Relaxed surfaces of TiSi6Zr3Te2In4 (Amm2)

Miller indices refer to the conventional cell with roughly a = 3.6 Å, b = 3.7 Å, c = 48.8 Å. A slab's termination, or an adsorbate's site, needn't be the most stable one. Unless it was free, the lattice is the bulk crystal's, which may come from another functional.

A (015) slab (16 In, 24 Si, 8 Te, 4 Ti and 12 Zr atoms), relaxed in r2SCAN+rVV10 with the first 22 atoms held:
64
Lattice="3.6472 0 0 0 26.1117 0 0 0 28.3874" pbc="T T F"
Te 0 24.836 11.857
Si 0 2.634 12.346
Zr 1.824 7.865 12.342
In 1.824 18.394 12.311
Zr 0 12.503 12.56
Zr 1.824 0.672 13.077
Si 1.824 10.526 13.297
In 0 20.868 13.335
Ti 0 5.143 13.357
Te 1.824 14.443 13.783
Si 1.824 3.274 14.053
Si 0 7.741 14.334
In 1.824 23.288 14.379
In 0 17.246 14.685
Si 1.824 6.277 14.88
Si 0 11.168 15.003
Te 0 26.109 15.274
In 1.824 19.667 15.728
Si 0 3.907 15.763
Zr 1.824 9.138 15.76
Zr 0 13.776 15.977
Zr 1.824 1.945 16.494
Si 0 4.852 7.493
Te 0 24.281 7.779
In 0 14.946 8.013
In 1.824 21.825 7.988
Si 1.824 3.463 8.06
Si 0 8.646 8.264
Zr 1.824 6.501 8.877
Si 0 1.547 9.09
Zr 0 11.103 9.223
In 1.824 17.263 9.217
Zr 1.824 25.593 9.637
Si 1.824 9.168 9.838
In 0 19.736 9.838
Ti 0 3.94 10.084
Te 1.824 13.128 10.248
Si 1.824 2.047 10.679
Si 0 6.54 10.863
In 1.824 22.131 11.14
Si 1.824 5.092 11.471
In 0 15.936 11.457
Si 0 9.885 11.628
In 0 22.191 16.602
Ti 0 6.421 16.728
Si 1.824 11.787 16.698
Si 1.824 4.566 17.388
Te 1.824 15.683 17.359
Si 0 9.009 17.737
In 1.824 24.571 17.826
Si 1.824 7.541 18.254
Si 0 12.413 18.469
In 1.824 20.526 18.689
Te 0 1.21 18.842
Si 0 5.2 19.113
Zr 1.824 10.396 19.096
In 0 18.088 19.089
Zr 0 14.982 19.537
Zr 1.824 3.277 19.716
In 0 22.837 19.842
Ti 0 7.568 19.997
Si 1.824 12.885 20.069
Si 1.824 5.772 20.698
Te 1.824 16.657 21.122

A (102) slab (24 In, 36 Si, 12 Te, 6 Ti and 18 Zr atoms), relaxed in r2SCAN+rVV10 with the first 36 atoms held:
96
Lattice="7.2933 0 0 1.8233 24.7388 0 0 0 25.822" pbc="T T F"
Te 1.823 15.675 11.107
Te 5.47 15.675 11.107
Te 3.647 5.109 11.376
Te 7.293 5.109 11.376
Si 3.647 19.138 11.623
Si 7.293 19.138 11.623
Zr 1.823 21.275 11.942
Zr 5.47 21.275 11.942
In 3.647 9.298 12
In 7.293 9.298 12
Si 3.647 23.622 12.292
Si 7.293 23.622 12.292
In 3.647 13.12 12.57
In 7.293 13.12 12.57
Si 3.647 1.382 12.664
Si 7.293 1.382 12.664
Zr 1.823 3.457 12.974
Zr 5.47 3.457 12.974
Zr 3.647 16.783 13.116
Zr 7.293 16.783 13.116
Si 1.823 18.864 13.426
Si 5.47 18.864 13.426
In 1.823 7.146 13.523
In 5.47 7.146 13.523
Si 3.647 21.808 13.865
Si 7.293 21.808 13.865
In 1.823 10.967 14.093
In 5.47 10.967 14.093
Ti 1.823 23.879 14.174
Ti 5.47 23.879 14.174
Si 1.823 1.116 14.468
Si 5.47 1.116 14.468
Te 1.823 15.138 14.715
Te 5.47 15.138 14.715
Te 3.647 4.571 14.983
Te 7.293 4.571 14.983
Te 5.472 16.456 7.327
Te 3.65 5.198 7.448
Te 7.29 5.196 7.446
Si 3.663 19.77 8.133
Si 7.277 19.771 8.133
Zr 1.823 21.879 8.409
Zr 5.47 21.884 8.414
Si 3.645 24.064 8.635
Si 7.296 24.068 8.635
In 3.793 14.039 8.765
In 7.148 14.036 8.765
In 1.822 7.075 9.027
In 3.597 9.574 9.047
In 7.343 9.577 9.048
In 5.471 7.106 9.074
Si 3.648 1.739 9.205
Si 7.29 1.739 9.203
Zr 1.824 3.899 9.341
Zr 5.47 3.908 9.344
Zr 3.709 17.378 9.478
Zr 7.232 17.377 9.478
Si 1.823 19.446 9.71
Si 5.47 19.474 9.788
In 5.469 11.793 10.211
In 1.826 11.906 10.151
Si 3.646 22.357 10.272
Si 7.295 22.359 10.271
Ti 1.823 24.352 10.632
Ti 5.47 24.352 10.632
Si 1.823 1.598 10.883
Si 5.469 1.601 10.884
Si 3.662 18.602 15.268
Si 7.278 18.602 15.268
Zr 1.823 20.78 15.604
Zr 5.47 20.77 15.621
Si 3.647 23.092 15.852
Si 7.293 23.091 15.853
In 3.61 8.283 16.036
In 7.316 8.273 16.028
Si 3.647 0.861 16.287
Si 7.293 0.861 16.287
Zr 1.823 2.896 16.531
Zr 5.47 2.896 16.531
Zr 3.571 16.279 16.694
Zr 7.37 16.28 16.695
Si 5.47 18.302 16.941
Si 1.824 18.358 16.879
In 1.802 10.578 17.001
In 3.62 13.067 16.956
In 7.296 13.08 16.975
In 5.47 10.557 17.074
In 1.817 6.052 17.346
In 5.463 6.084 17.354
Si 3.645 21.492 17.583
Si 7.295 21.491 17.584
Ti 1.824 23.355 17.611
Ti 5.47 23.356 17.61
Si 1.822 0.599 17.937
Si 5.471 0.599 17.936
Te 1.827 14.973 18.704

A (128) slab (28 In, 42 Si, 14 Te, 7 Ti and 21 Zr atoms), relaxed in r2SCAN+rVV10 with the first 43 atoms held:
112
Lattice="8.1551 0 0 0.8162 25.3231 0 0 0 25.8989" pbc="T T F"
In 8.154 8.558 10.935
Si 6.524 21.621 11.042
Si 4.892 18.539 11.064
In 2.446 6.509 11.232
Si 3.261 0.457 11.307
Zr 3.261 16.291 11.308
Te 4.892 4.046 11.42
Zr 0.815 20.626 11.62
Ti 2.446 23.643 11.581
Te 5.708 14.736 11.738
Zr 7.338 2.485 11.847
In 8.154 12.293 11.93
Si 7.339 18.324 11.85
Si 5.707 0.251 12.096
In 2.446 10.242 12.228
Si 4.892 22.92 12.232
In 4.892 8.138 12.511
Si 1.63 18.119 12.64
Si 3.261 21.201 12.617
In 7.338 6.088 12.808
Si 8.154 0.037 12.883
Zr 8.154 15.871 12.884
Te 1.63 3.626 12.995
Zr 5.708 20.206 13.196
Ti 7.339 23.223 13.157
Te 2.446 14.316 13.314
Zr 4.076 2.064 13.423
Si 4.077 17.903 13.426
In 4.892 11.873 13.506
Si 3.261 25.154 13.671
In 7.338 9.822 13.803
Si 1.63 22.5 13.808
In 1.63 7.718 14.086
Si 6.523 17.699 14.216
Si 8.154 20.78 14.193
In 4.076 5.668 14.384
Zr 4.892 15.451 14.46
Si 5.708 24.94 14.458
Te 6.523 3.206 14.571
Ti 4.077 22.803 14.732
Zr 2.446 19.786 14.772
Te 7.338 13.896 14.89
Zr 0.814 1.644 14.999
Te 3.384 4.344 7.653
In 4.297 11.074 7.705
Si 6.429 24.649 7.73
Si 4.926 22.783 7.799
Si 3.299 19.414 8.077
Si 1.679 0.893 8.249
In 0.992 7.006 8.295
In 6.712 9.134 8.28
Zr 1.722 17.327 8.269
Te 4.154 15.735 8.373
Zr 7.201 21.622 8.536
Ti 8.88 24.475 8.616
Zr 5.636 3.141 8.8
Si 5.691 19.217 8.778
In 6.887 12.62 8.909
Si 4.12 0.867 8.95
In 5.346 6.343 9.05
Si 3.264 23.872 8.978
Si 1.646 22.049 9.209
In 1.321 10.947 9.274
Te 8.191 4.16 9.399
In 3.486 8.683 9.418
Si 8.133 19.067 9.366
Si 6.52 0.781 9.807
Zr 6.504 16.789 9.751
In 3.469 13.141 9.937
Te 0.792 15.23 10.001
Zr 4.092 21.127 10.042
Zr 2.515 2.843 10.149
Ti 5.715 24.006 10.189
Si 2.472 18.804 10.303
Si 0.83 0.658 10.546
Si 8.193 23.24 10.683
In 5.499 10.647 10.871
In 1.731 11.377 14.872
Si 0.787 17.536 14.969
Si 8.137 24.714 15.22
Si 6.532 22.094 15.327
In 6.724 7.215 15.546
In 4.539 9.514 15.589
Si 3.254 17.308 15.782
Si 4.859 20.445 15.764
Si 2.435 24.492 15.967
Zr 1.568 15.113 16.093
Ti 0.82 22.332 16.22
Te 3.295 2.748 16.301
Zr 7.305 19.434 16.298
In 0.597 4.933 16.359
Zr 5.738 1.156 16.557
Si 5.679 17.166 16.566
In 0.434 9.193 16.834
Si 4.841 24.28 16.795
In 2.757 7.24 16.895
Te 4.023 13.903 16.982
In 6.696 11.492 17.065
Si 3.155 21.661 17.214
Si 8.096 16.982 17.263
In 5.15 5.325 17.391
Zr 6.621 14.752 17.494
Si 1.56 19.856 17.457
Si 7.363 24.013 17.544
Ti 5.675 22.032 17.632
In 2.715 11.18 17.848
Zr 4.076 19.006 17.812
Te 8.069 2.267 17.922
Zr 2.315 0.642 18.009
Si 2.209 17.211 18.034
Si 1.663 23.785 18.152
Te 0.719 13.59 18.63
